Relaxed structures: C2/m SrBi2O4(100) on I-42d AgInS2(101)

3 cells of SrBi2O4(100) on 2 of AgInS2(101), with [001] along [010]; the film is strained by −2.6% and −2.6% in the plane and +2.1% along its normal. The learned potential PET-MAD placed the film on the substrate, for up to three pairs of terminations. DFT then relaxed up to 6 Å on each side of the interface, with the rest of the substrate held and the rest of the film rigid, and the same atoms of each slab alone.

The interface (20 Ag, 24 Bi, 20 In, 48 O, 40 S and 12 Sr atoms), relaxed in r2SCAN+rVV10:
164
Lattice="5.8769 0 0 0 12.673 0 0 0 57.6" pbc="T T F"
S 1.857 1.02 7.009
S 4.795 7.356 7.009
Ag 3.044 5.902 7.624
Ag 0.106 12.238 7.624
Ag 0.291 2.361 8.362
Ag 3.229 8.698 8.362
S 1.327 4.72 8.741
S 4.266 11.057 8.741
In 2.853 0.431 9.148
In 5.792 6.768 9.148
S 4.291 2.314 9.951
S 1.353 8.65 9.951
In 2.939 4.29 10.597
In 0.001 10.626 10.597
S 4.428 6.169 11.16
S 1.49 12.505 11.16
Ag 0 1.772 11.877
Ag 2.938 8.108 11.877
S 1.529 3.696 12.528
S 4.468 10.033 12.528
Ag 0 5.621 13.179
Ag 2.938 11.958 13.179
S 4.408 1.238 13.883
S 1.469 7.574 13.883
In 2.938 3.134 14.481
In 0 9.471 14.481
S 4.348 5.059 15.132
S 1.409 11.396 15.132
In 0 0.647 15.782
In 2.938 6.984 15.782
S 1.469 2.544 16.38
S 4.408 8.881 16.38
Ag 0 4.497 17.084
Ag 2.938 10.833 17.084
S 4.468 0.085 17.735
S 1.529 6.422 17.735
Ag 2.938 2.01 18.386
Ag 0 8.347 18.386
S 4.408 3.963 19.09
S 1.469 10.299 19.09
In 2.938 5.86 19.688
In 0 12.196 19.688
S 1.409 1.448 20.338
S 4.348 7.785 20.338
In 0 3.373 20.989
In 2.938 9.709 20.989
S 1.469 5.27 21.587
S 4.408 11.606 21.587
Ag 2.938 0.886 22.291
Ag 0 7.222 22.291
S 4.468 2.811 22.942
S 1.529 9.147 22.942
Ag 2.938 4.735 23.593
Ag 0 11.072 23.593
S 1.469 0.352 24.297
S 4.408 6.688 24.297
In 0 2.248 24.894
In 2.938 8.585 24.894
S 1.409 4.173 25.545
S 4.348 10.51 25.545
In 0 6.098 26.196
In 2.938 12.435 26.196
S 4.466 1.603 26.83
S 1.46 7.99 26.805
Ag 3.049 3.613 27.421
Ag 5.786 9.899 27.592
S 1.474 11.855 28.084
S 4.477 5.586 28.155
Ag 2.639 7.272 28.94
Ag 5.786 1.017 28.996
S 1.52 2.997 29.393
S 4.243 9.219 29.491
In 0.177 5.014 29.965
In 2.837 11.187 30.019
S 4.319 0.301 30.927
In 3.166 2.457 31.141
S 1.36 6.875 31.08
In 5.615 8.743 31.483
S 1.144 10.752 31.73
S 4.692 4.252 31.822
O 2.482 2.383 33.153
O 4.812 8.592 33.442
Bi 2.427 0.255 33.793
Bi 2.398 4.548 33.8
Bi 2.497 8.738 33.906
Bi 5.203 6.351 34.483
O 3.107 6.653 34.522
O 3.198 10.744 34.493
Bi 5.274 11.139 34.55
O 4.342 0.464 34.687
Bi 5.625 2.473 34.763
O 4.192 4.286 34.91
O 1.425 0.682 35.596
O 1.311 4.065 35.575
O 1.804 8.766 35.876
O 5.228 6.703 36.485
O 5.217 10.856 36.557
O 5.117 2.381 36.711
Sr 2.756 2.426 37.065
Sr 2.786 6.713 37.07
Sr 2.78 10.818 37.065
Sr 5.826 4.539 37.736
Sr 0.046 8.763 37.707
Sr 5.856 0.308 37.762
O 3.415 0.287 38.277
O 3.412 4.56 38.274
O 3.494 8.757 38.29
O 1.002 2.432 38.888
O 1.002 6.657 38.888
O 1.002 10.881 38.888
Bi 3.34 0.298 40.303
Bi 3.34 4.523 40.303
Bi 3.34 8.747 40.303
O 5.512 0.313 40.483
O 4.053 2.416 40.545
O 5.512 4.537 40.483
O 4.053 6.64 40.545
O 5.512 8.762 40.483
O 4.053 10.865 40.545
Bi 0.307 2.43 40.816
Bi 0.307 6.654 40.816
Bi 0.307 10.879 40.816
Bi 3.087 2.42 43.737
Bi 3.087 6.644 43.737
Bi 3.087 10.868 43.737
O 5.219 2.433 44.009
O 5.219 6.657 44.009
O 5.219 10.882 44.009
O 3.759 0.31 44.071
O 3.759 4.534 44.071
O 3.759 8.758 44.071
Bi 0.054 0.33 44.247
Bi 0.054 4.554 44.247
Bi 0.054 8.779 44.247
O 2.391 2.42 45.663
O 2.391 6.644 45.663
O 2.391 10.868 45.663
O 5.796 0.326 46.263
O 5.796 4.55 46.263
O 5.796 8.774 46.263
Sr 3.388 0.316 46.831
Sr 3.388 4.54 46.831
Sr 3.388 8.764 46.831
Sr 0.637 2.432 47.482
Sr 0.637 6.656 47.482
Sr 0.637 10.881 47.482
O 4.106 2.429 48.032
O 4.106 6.654 48.032
O 4.106 10.878 48.032
O 1.661 0.319 48.676
O 1.661 4.543 48.676
O 1.661 8.768 48.676
Bi 3.961 2.433 50.043
Bi 3.961 6.658 50.043
Bi 3.961 10.882 50.043
O 4.679 0.32 50.237
O 0.257 2.433 50.211
O 4.679 4.545 50.237
O 0.257 6.657 50.211
O 4.679 8.769 50.237
O 0.257 10.881 50.211
Bi 0.915 0.32 50.573
Bi 0.915 4.544 50.573
Bi 0.915 8.768 50.573

The strained slab of C2/m SrBi2O4(100) alone (24 Bi, 48 O and 12 Sr atoms), relaxed in r2SCAN+rVV10:
84
Lattice="5.8769 0 0 0 12.673 0 0 0 30.24" pbc="T T F"
Bi 2.509 0.316 6.806
Bi 2.51 4.54 6.806
Bi 2.51 8.765 6.806
O 4.61 0.316 7.171
O 3.146 2.428 7.2
O 4.611 4.541 7.17
O 3.147 6.653 7.2
O 4.611 8.764 7.17
O 3.146 10.877 7.2
Bi 5.33 2.429 7.382
Bi 5.33 6.653 7.382
Bi 5.33 10.877 7.382
O 1.711 0.316 8.684
O 1.711 4.54 8.685
O 1.711 8.764 8.685
O 5.165 2.43 9.386
O 5.165 6.654 9.386
O 5.164 10.878 9.386
Sr 2.751 2.427 9.902
Sr 2.751 6.652 9.902
Sr 2.751 10.876 9.902
Sr 5.876 0.319 10.575
Sr 5.876 4.543 10.575
Sr 5.876 8.768 10.575
O 3.465 0.313 11.132
O 3.465 4.537 11.132
O 3.465 8.761 11.132
O 1.003 2.437 11.732
O 1.003 6.662 11.732
O 1.003 10.886 11.732
Bi 3.341 0.303 13.147
Bi 3.341 4.528 13.147
Bi 3.341 8.752 13.147
O 5.513 0.318 13.327
O 5.513 4.542 13.327
O 5.513 8.767 13.327
O 4.054 2.421 13.389
O 4.054 6.645 13.389
O 4.054 10.87 13.389
Bi 0.308 2.435 13.66
Bi 0.308 6.659 13.66
Bi 0.308 10.884 13.66
Bi 3.088 2.424 16.581
Bi 3.088 6.649 16.581
Bi 3.088 10.873 16.581
O 3.76 0.315 16.914
O 5.22 2.438 16.852
O 3.76 4.539 16.914
O 5.22 6.662 16.852
O 3.76 8.763 16.914
O 5.22 10.887 16.852
Bi 0.055 0.335 17.091
Bi 0.055 4.559 17.091
Bi 0.055 8.784 17.091
O 2.393 2.425 18.506
O 2.393 6.649 18.506
O 2.393 10.873 18.506
O 5.797 0.331 19.107
O 5.797 4.555 19.107
O 5.797 8.779 19.107
Sr 3.389 0.32 19.674
Sr 3.389 4.545 19.674
Sr 3.389 8.769 19.674
Sr 0.638 2.437 20.326
Sr 0.638 6.661 20.326
Sr 0.638 10.886 20.326
O 4.107 2.434 20.875
O 4.107 6.659 20.875
O 4.107 10.883 20.875
O 1.663 0.324 21.52
O 1.663 4.548 21.52
O 1.663 8.773 21.52
Bi 3.962 2.438 22.887
Bi 3.962 6.663 22.887
Bi 3.962 10.887 22.887
O 4.681 0.325 23.081
O 0.259 2.438 23.055
O 4.681 4.55 23.081
O 0.259 6.662 23.055
O 4.681 8.774 23.081
O 0.259 10.886 23.055
Bi 0.916 0.325 23.417
Bi 0.916 4.549 23.417
Bi 0.916 8.773 23.417

The interface (20 Ag, 24 Bi, 20 In, 48 O, 40 S and 12 Sr atoms), relaxed in r2SCAN+rVV10:
164
Lattice="5.8769 0 0 0 12.673 0 0 0 57.6" pbc="T T F"
S 1.343 4.84 6.84
S 4.282 11.176 6.84
S 4.412 2.443 7.746
S 1.473 8.779 7.746
In 3.315 0.31 8.043
In 0.377 6.646 8.043
In 2.949 4.234 8.559
In 0.01 10.57 8.559
S 4.25 6.24 9.353
S 1.311 12.576 9.353
Ag 5.675 1.953 9.863
Ag 2.737 8.29 9.863
S 1.563 3.679 10.574
S 4.501 10.016 10.574
Ag 0.02 5.591 11.193
Ag 2.958 11.927 11.193
S 4.408 1.238 11.945
S 1.469 7.574 11.945
In 2.938 3.134 12.543
In 0 9.471 12.543
S 4.348 5.059 13.194
S 1.409 11.396 13.194
In 0 0.647 13.845
In 2.938 6.984 13.845
S 1.469 2.544 14.442
S 4.408 8.881 14.442
Ag 0 4.497 15.146
Ag 2.938 10.833 15.146
S 4.468 0.085 15.797
S 1.529 6.422 15.797
Ag 2.938 2.01 16.448
Ag 0 8.347 16.448
S 4.408 3.963 17.152
S 1.469 10.299 17.152
In 2.938 5.86 17.75
In 0 12.196 17.75
S 1.409 1.448 18.4
S 4.348 7.785 18.4
In 0 3.373 19.051
In 2.938 9.709 19.051
S 1.469 5.27 19.649
S 4.408 11.606 19.649
Ag 2.938 0.886 20.353
Ag 0 7.222 20.353
S 4.468 2.811 21.004
S 1.529 9.147 21.004
Ag 2.938 4.735 21.655
Ag 0 11.072 21.655
S 1.469 0.352 22.359
S 4.408 6.688 22.359
In 0 2.248 22.956
In 2.938 8.585 22.956
S 1.409 4.173 23.607
S 4.348 10.51 23.607
In 0 6.098 24.258
In 2.938 12.435 24.258
S 4.408 1.658 24.856
S 1.469 7.995 24.856
Ag 2.938 3.611 25.56
Ag 0 9.948 25.56
S 4.468 5.536 26.211
S 1.529 11.872 26.211
Ag 0.046 1.149 26.853
Ag 2.963 7.474 26.854
S 1.459 3.126 27.552
S 4.422 9.432 27.575
In 5.839 4.964 28.195
In 2.92 11.298 28.168
S 4.229 0.643 28.684
S 1.405 6.905 28.78
In 2.819 2.54 29.538
In 0.012 8.837 29.494
S 4.349 4.439 30.102
S 1.392 10.843 30.079
Ag 0.116 0.547 30.296
Ag 3.286 6.785 30.365
Ag 3.097 9.626 31.225
S 1.72 1.801 31.546
S 4.927 8.152 31.613
Ag 5.682 3.342 31.909
Bi 2.774 3.662 34.11
O 4.99 3.674 34.071
Bi 2.774 12.157 34.114
Bi 2.744 7.877 34.214
O 3.377 10.016 34.483
O 4.889 12.112 34.455
O 3.46 1.589 34.588
O 3.424 5.75 34.552
Bi 5.633 1.507 34.731
Bi 5.586 5.845 34.709
Bi 5.564 9.981 34.727
O 4.761 7.895 34.902
O 2.031 3.658 36.027
O 1.963 12.142 35.996
O 1.879 7.887 36.055
O 5.421 1.585 36.733
O 5.428 5.656 36.703
O 5.405 10.077 36.73
Sr 3.012 1.562 37.243
Sr 2.993 10.016 37.243
Sr 3.008 5.765 37.25
Sr 0.278 3.651 37.947
Sr 0.213 7.886 37.896
Sr 0.255 12.127 37.93
O 3.722 3.67 38.478
O 3.705 7.895 38.47
O 3.711 12.121 38.473
O 1.25 1.547 39.075
O 1.25 5.771 39.075
O 1.25 9.995 39.075
Bi 3.589 3.681 40.489
Bi 3.589 7.905 40.489
Bi 3.589 12.129 40.489
O 4.301 1.563 40.731
O 5.761 3.666 40.669
O 4.301 5.787 40.731
O 5.761 7.89 40.669
O 4.301 10.012 40.731
O 5.761 12.115 40.669
Bi 0.555 1.549 41.002
Bi 0.555 5.773 41.002
Bi 0.555 9.998 41.002
Bi 3.335 1.56 43.923
Bi 3.335 5.784 43.923
Bi 3.335 10.008 43.923
O 5.467 1.546 44.195
O 5.467 5.77 44.195
O 5.467 9.995 44.195
O 4.008 3.669 44.257
O 4.008 7.894 44.257
O 4.008 12.118 44.257
Bi 0.302 3.649 44.434
Bi 0.302 7.873 44.434
Bi 0.302 12.098 44.434
O 2.64 1.559 45.849
O 2.64 5.784 45.849
O 2.64 10.008 45.849
O 0.168 3.653 46.45
O 0.168 7.878 46.45
O 0.168 12.102 46.45
Sr 3.637 3.664 47.017
Sr 3.637 7.888 47.017
Sr 3.637 12.112 47.017
Sr 0.886 1.547 47.669
Sr 0.886 5.771 47.669
Sr 0.886 9.996 47.669
O 4.354 1.55 48.218
O 4.354 5.774 48.218
O 4.354 9.998 48.218
O 1.91 3.66 48.862
O 1.91 7.884 48.862
O 1.91 12.109 48.862
Bi 4.21 1.546 50.23
Bi 4.21 5.77 50.23
Bi 4.21 9.994 50.23
O 0.506 1.547 50.398
O 4.928 3.659 50.424
O 0.506 5.771 50.398
O 4.928 7.883 50.424
O 0.506 9.995 50.398
O 4.928 12.107 50.424
Bi 1.164 3.659 50.76
Bi 1.164 7.884 50.76
Bi 1.164 12.108 50.76
